Relaxed structures: Fm-3m KF(100) on Fd-3m C(100)

1 cell of KF(100) on 2 of C(100), with [01-1] along [001]; the film is strained by −4.6% and −4.6% in the plane and +1.7% along its normal. The learned potential PET-MAD placed the film on the substrate, for up to three pairs of terminations. DFT then relaxed up to 6 Å on each side of the interface, with the rest of the substrate held and the rest of the film rigid, and the same atoms of each slab alone.

The interface (32 C, 7 F, 4 H and 7 K atoms), relaxed in r2SCAN+rVV10:
50
Lattice="2.5165 2.5165 0 -2.5165 2.5165 0 0 0 48" pbc="T T F"
H -0.246 1.26 7.306
H -0.246 3.776 7.306
H 1.155 1.256 8.071
H 1.155 3.772 8.071
C 0.148 1.259 8.323
C 0.149 3.776 8.323
C -0.005 2.517 9.158
C 2.511 2.517 9.158
C -1.26 2.517 10.057
C 1.256 2.517 10.057
C -1.258 1.258 10.94
C -1.258 3.774 10.94
C 0 1.258 11.828
C 0 3.774 11.828
C 0 0 12.714
C 0 2.516 12.714
C -1.258 2.517 13.604
C 1.258 2.517 13.604
C -1.258 1.258 14.493
C 1.258 1.258 14.493
C 0 1.258 15.383
C 0 3.775 15.383
C 0 0 16.273
C 0 2.516 16.273
C -1.258 2.517 17.163
C 1.258 2.517 17.163
C -1.251 3.775 18.052
C 1.252 3.775 18.052
C 0 1.258 18.914
C 0.001 3.775 18.969
C 0.001 0.088 19.839
C 0.001 2.429 19.839
C -1.258 2.517 20.782
C 1.259 2.516 20.782
C -0.69 3.775 21.447
C 0.697 3.775 21.455
F 0.7 1.27 24.573
K 0.703 3.787 24.588
K 0.714 1.263 27.25
F 0.714 3.78 27.255
F 0.721 1.261 29.937
K 0.721 3.777 29.937
K 0.721 1.261 32.621
F 0.721 3.777 32.621
F 0.721 1.261 35.305
K 0.721 3.777 35.305
K 0.729 1.268 37.995
F 0.729 3.785 37.998
F 0.719 1.261 40.665
K 0.72 3.777 40.687

The strained slab of Fm-3m KF(100) alone (7 F and 7 K atoms), relaxed in r2SCAN+rVV10:
14
Lattice="2.5165 2.5165 0 -2.5165 2.5165 0 0 0 30.24" pbc="T T F"
K 0.726 3.781 7.048
F 0.726 1.262 7.071
F 0.732 3.769 9.748
K 0.734 1.254 9.755
F 0.735 1.255 12.442
K 0.735 3.771 12.442
K 0.735 1.255 15.126
F 0.735 3.771 15.126
F 0.735 1.255 17.81
K 0.735 3.771 17.81
K 0.743 1.261 20.499
F 0.743 3.779 20.502
F 0.733 1.254 23.17
K 0.734 3.771 23.192
